Relaxed surfaces of YNb2Ga4 (I4/mmm)

Miller indices refer to the conventional cell with roughly a = 6.8 Å, c = 5.5 Å. A slab's termination, or an adsorbate's site, needn't be the most stable one. Unless it was free, the lattice is the bulk crystal's, which may come from another functional.

A (101) slab with H added as an adsorbate (8 Ga, 1 H, 4 Nb and 2 Y atoms), relaxed in RPBE with the first 7 atoms held:
15
Lattice="5.5823 0 0 -1.4166 5.3995 0 0 0 22.2777" pbc="T T F"
Ga 1.711 0.387 6.451
Ga 4.225 3.647 6.451
Nb 4.425 0.893 6.722
Y 1.519 3.135 7.671
Nb -1.369 5.363 8.836
Ga 2.851 0.405 9.012
Ga 4.497 2.539 9.012
Ga 1.189 1.686 10.784
Ga 2.855 3.832 10.798
Nb 0.072 4.246 10.963
Y 4.152 1.057 12.172
Nb 1.34 3.389 13.124
Ga 1.39 0.602 13.357
Ga 4.078 3.781 13.364
H 1.649 5.196 13.808

A (101) slab with H added as an adsorbate (8 Ga, 1 H, 4 Nb and 2 Y atoms), relaxed in RPBE with the first 7 atoms held:
15
Lattice="5.5823 0 0 -1.4166 5.3995 0 0 0 22.2777" pbc="T T F"
Ga 1.711 0.387 6.451
Ga 4.225 3.647 6.451
Nb 4.425 0.893 6.722
Y 1.519 3.135 7.671
Nb -1.369 5.363 8.836
Ga 2.851 0.405 9.012
Ga 4.497 2.539 9.012
Ga 1.173 1.735 10.715
Ga 2.785 3.825 10.715
Nb 0.023 4.289 10.967
Y 4.184 1.079 12.079
Nb 1.183 3.394 13.131
Ga 1.47 0.618 13.314
Ga 3.941 3.821 13.314
H 0.079 4.245 14.426

A (101) slab with N added as an adsorbate (8 Ga, 1 N, 4 Nb and 2 Y atoms), relaxed in RPBE with the first 7 atoms held:
15
Lattice="5.5823 0 0 -1.4166 5.3995 0 0 0 22.2777" pbc="T T F"
Ga 1.711 0.387 6.451
Ga 4.225 3.647 6.451
Nb 4.425 0.893 6.722
Y 1.519 3.135 7.671
Nb -1.369 5.363 8.836
Ga 2.851 0.405 9.012
Ga 4.497 2.539 9.012
Ga 1.194 1.685 10.736
Ga 2.802 3.822 10.722
Nb 0.013 4.263 10.966
Y 4.275 1.037 12.274
Nb 1.262 3.09 13.186
Ga 3.946 3.761 13.33
Ga 1.611 0.301 13.532
N 0.134 1.756 13.885

A (101) slab with N added as an adsorbate (8 Ga, 1 N, 4 Nb and 2 Y atoms), relaxed in RPBE with the first 7 atoms held:
15
Lattice="5.5823 0 0 -1.4166 5.3995 0 0 0 22.2777" pbc="T T F"
Ga 1.711 0.387 6.451
Ga 4.225 3.647 6.451
Nb 4.425 0.893 6.722
Y 1.519 3.135 7.671
Nb -1.369 5.363 8.836
Ga 2.851 0.405 9.012
Ga 4.497 2.539 9.012
Ga 1.153 1.709 10.707
Ga 2.806 3.851 10.707
Nb 0.03 4.284 10.965
Y 4.407 0.907 12.39
Nb 1.51 3.142 13.129
Ga 1.77 0.286 13.552
Ga 4.338 3.615 13.552
N 2.957 2.025 13.795

A (101) slab (8 Ga, 4 Nb and 2 Y atoms), relaxed in RPBE with the first 7 atoms held:
14
Lattice="5.5823 0 0 -1.4166 5.3995 0 0 0 22.2777" pbc="T T F"
Ga 1.711 0.387 6.451
Ga 4.225 3.647 6.451
Nb 4.425 0.893 6.722
Y 1.519 3.135 7.671
Nb -1.369 5.363 8.836
Ga 2.851 0.405 9.012
Ga 4.497 2.539 9.012
Ga 1.177 1.699 10.774
Ga 2.823 3.832 10.775
Nb 0.045 4.273 10.945
Y 4.159 1.099 12.115
Nb 1.251 3.343 13.067
Ga 1.457 0.586 13.33
Ga 3.971 3.845 13.329
